Relaxed surfaces of Ba2PdAu (P21/m)

Miller indices refer to the conventional cell with roughly a = 8.9 Å, b = 4.8 Å, c = 6.4 Å, beta = 110.3°. A slab's termination, or an adsorbate's site, needn't be the most stable one. Unless it was free, the lattice is the bulk crystal's, which may come from another functional.

A (001) slab (4 Au, 8 Ba and 4 Pd atoms), relaxed in RPBE:
16
Lattice="4.9192 0 0 0 9.0759 0 0 0 25.408" pbc="T T F"
Ba 1.23 2.33 7.902
Ba 1.23 6.784 7.905
Au 3.689 0.016 8.675
Pd 3.689 4.556 8.864
Pd 1.23 0.018 10.374
Au 1.23 4.561 10.509
Ba 3.689 2.248 11.271
Ba 3.689 6.868 11.286
Ba 1.23 4.606 14.137
Ba 1.23 9.061 14.122
Au 3.689 2.292 14.899
Pd 3.689 6.836 15.034
Pd 1.23 2.298 16.544
Au 1.23 6.837 16.733
Ba 3.689 0.069 17.503
Ba 3.689 4.524 17.506

A (001) slab with H added as an adsorbate (8 Au, 16 Ba, 1 H and 8 Pd atoms), relaxed in RPBE with the first 16 atoms held:
33
Lattice="-9.8383 0 0 -4.9192 -9.0759 0 0 0 25.408" pbc="T T F"
Ba -8.609 -6.746 6.652
Ba -3.689 -6.746 6.652
Ba -8.609 -2.292 6.655
Ba -3.689 -2.292 6.655
Au -11.068 -9.06 7.425
Au -6.149 -9.06 7.425
Pd -11.068 -4.52 7.614
Pd -6.149 -4.52 7.614
Pd -13.528 -9.058 9.124
Pd -8.609 -9.058 9.124
Au -8.609 -4.514 9.259
Au -3.689 -4.514 9.259
Ba -11.068 -6.828 10.021
Ba -6.149 -6.828 10.021
Ba -6.149 -2.208 10.036
Ba -1.23 -2.208 10.036
Ba -8.638 -4.466 12.901
Ba -3.692 -4.475 12.884
Ba -8.608 -0.019 12.868
Ba -3.717 -0.028 12.891
Au -6.155 -6.786 13.62
Au -11.158 -6.788 13.711
Pd -6.162 -2.248 13.796
Pd -1.245 -2.244 13.796
Pd -8.628 -6.785 15.279
Pd -13.427 -6.784 15.536
Au -3.703 -2.25 15.504
Au -8.624 -2.239 15.498
Ba -11.084 -9.014 16.286
Ba -6.142 -8.955 16.269
Ba -11.085 -4.556 16.292
Ba -6.146 -4.611 16.274
H -4.408 -6.776 17.031

A (001) slab with H added as an adsorbate (8 Au, 16 Ba, 1 H and 8 Pd atoms), relaxed in RPBE with the first 16 atoms held:
33
Lattice="-9.8383 0 0 -4.9192 -9.0759 0 0 0 25.408" pbc="T T F"
Ba -8.609 -6.746 6.652
Ba -3.689 -6.746 6.652
Ba -8.609 -2.292 6.655
Ba -3.689 -2.292 6.655
Au -11.068 -9.06 7.425
Au -6.149 -9.06 7.425
Pd -11.068 -4.52 7.614
Pd -6.149 -4.52 7.614
Pd -13.528 -9.058 9.124
Pd -8.609 -9.058 9.124
Au -8.609 -4.514 9.259
Au -3.689 -4.514 9.259
Ba -11.068 -6.828 10.021
Ba -6.149 -6.828 10.021
Ba -6.149 -2.208 10.036
Ba -1.23 -2.208 10.036
Ba -8.609 -4.472 12.886
Ba -8.609 -0.033 12.865
Ba -3.689 -0.016 12.892
Ba -3.689 -4.47 13.016
Au -11.044 -6.796 13.625
Au -6.173 -6.796 13.625
Pd -6.157 -2.225 13.772
Pd -1.222 -2.225 13.772
Pd -8.609 -6.77 15.283
Pd -3.689 -6.776 15.362
Au -8.609 -2.224 15.487
Au -3.689 -2.147 15.503
H -3.689 -5.077 15.819
Ba -11.095 -8.979 16.253
Ba -6.122 -8.979 16.253
Ba -11.021 -4.509 16.262
Ba -6.196 -4.509 16.262
